Relaxed structures: P4/nmm LaOF(001) on P-4m2 AlInAs2(001) [zincblende (100)]

2 cells of LaOF(001) on 2 of AlInAs2(001), with [1-10] along [110]; the film is strained by +2.0% and +2.0% in the plane and −1.4% along its normal. The learned potential PET-MAD placed the film on the substrate, for up to three pairs of terminations. DFT then relaxed up to 6 Å on each side of the interface, with the rest of the substrate held and the rest of the film rigid, and the same atoms of each slab alone.

The interface (8 Al, 16 As, 16 F, 8 In, 16 La and 16 O atoms), relaxed in r2SCAN+rVV10:
80
Lattice="4.1398 4.1398 0 -4.1398 4.1398 0 0 0 60.48" pbc="T T F"
In -0.003 0.006 7.803
As 0 2.473 8.003
As 0.002 5.818 8.003
Al -2.069 6.206 9.43
Al 2.068 6.207 9.432
As -2.086 4.137 10.805
As 2.087 4.136 10.804
In 0 0 12.402
In 0 4.14 12.402
As 0 2.07 14.003
As 0 6.21 14.003
Al -2.07 2.07 15.351
Al 2.07 2.07 15.351
As -2.07 4.14 16.699
As 2.07 4.14 16.699
In 0 0 18.3
In 0 4.14 18.3
As 0 2.07 19.901
As 0 6.21 19.901
Al -2.07 2.07 21.249
Al 2.07 2.07 21.249
As -2.07 4.14 22.597
As 2.07 4.14 22.597
In 0 0 24.198
In 0 4.14 24.198
As -0.001 2.097 25.799
As -0.001 6.183 25.791
Al -2.064 6.202 27.164
Al 2.062 6.203 27.164
As -2.482 4.136 28.576
As 2.48 4.136 28.575
In -0.001 4.108 28.867
F -0.001 5.798 30.315
F -0.001 2.602 30.489
La -2.076 5.937 31.672
La 2.074 5.937 31.672
O -2.064 3.856 32.813
O 2.063 3.856 32.813
O 0 1.742 32.997
O -0.001 5.933 32.99
La -0.001 3.849 34.121
La -0.001 7.986 34.149
F -0.002 1.773 35.771
F -2.071 3.842 35.769
F 2.069 3.842 35.769
F -0.002 5.913 35.771
La -2.071 5.912 37.398
La 2.068 5.912 37.398
O -0.002 1.773 38.627
O -2.071 3.842 38.629
O 2.069 3.842 38.629
O -0.002 5.913 38.627
La -0.001 3.843 39.858
La -0.001 7.983 39.858
F -0.002 1.773 41.486
F -2.071 3.842 41.484
F 2.069 3.842 41.484
F -0.002 5.913 41.486
La -2.071 5.912 43.113
La 2.068 5.912 43.113
O -0.002 1.773 44.342
O -2.071 3.842 44.344
O 2.069 3.842 44.344
O -0.002 5.913 44.342
La -0.001 3.843 45.573
La -0.001 7.983 45.573
F -0.002 1.773 47.201
F -2.071 3.842 47.199
F 2.069 3.842 47.199
F -0.002 5.913 47.201
La -2.075 5.912 48.848
La 2.064 5.912 48.848
O -2.067 3.844 49.953
O 2.073 3.844 49.953
O 0.002 1.775 50.21
O 0.002 5.915 50.21
La -0.005 3.843 51.326
La -0.005 7.983 51.326
F -2.069 3.852 52.669
F 2.071 3.852 52.669

The strained slab of P4/nmm LaOF(001) alone (16 F, 16 La and 16 O atoms), relaxed in r2SCAN+rVV10:
48
Lattice="4.1398 4.1398 0 -4.1398 4.1398 0 0 0 35.84" pbc="T T F"
F -0.001 1.782 6.763
F 0 5.922 6.763
La -2.072 5.914 8.083
La 2.067 5.914 8.083
O -2.071 3.844 9.189
O 2.069 3.844 9.189
O 0 1.773 9.461
O 0 5.913 9.461
La -0.002 3.843 10.569
La -0.002 7.983 10.569
F -0.003 1.773 12.206
F -2.072 3.842 12.203
F 2.068 3.842 12.203
F -0.003 5.913 12.206
La -2.073 5.912 13.832
La 2.067 5.912 13.832
O -0.003 1.773 15.062
O -2.072 3.842 15.064
O 2.068 3.842 15.064
O -0.003 5.913 15.062
La -0.002 3.843 16.292
La -0.003 7.983 16.292
F -0.003 1.773 17.921
F -2.072 3.842 17.919
F 2.068 3.842 17.919
F -0.003 5.913 17.921
La -2.073 5.912 19.548
La 2.067 5.912 19.548
O -0.003 1.773 20.777
O -2.072 3.842 20.779
O 2.068 3.842 20.779
O -0.003 5.913 20.777
La -0.002 3.843 22.008
La -0.003 7.983 22.008
F -0.003 1.773 23.636
F -2.072 3.842 23.634
F 2.068 3.842 23.634
F -0.003 5.913 23.636
La -2.077 5.911 25.283
La 2.063 5.911 25.283
O -2.068 3.844 26.388
O 2.072 3.844 26.388
O 0.001 1.775 26.645
O 0.001 5.915 26.645
La -0.006 3.843 27.761
La -0.006 7.983 27.761
F -2.07 3.852 29.104
F 2.07 3.852 29.104
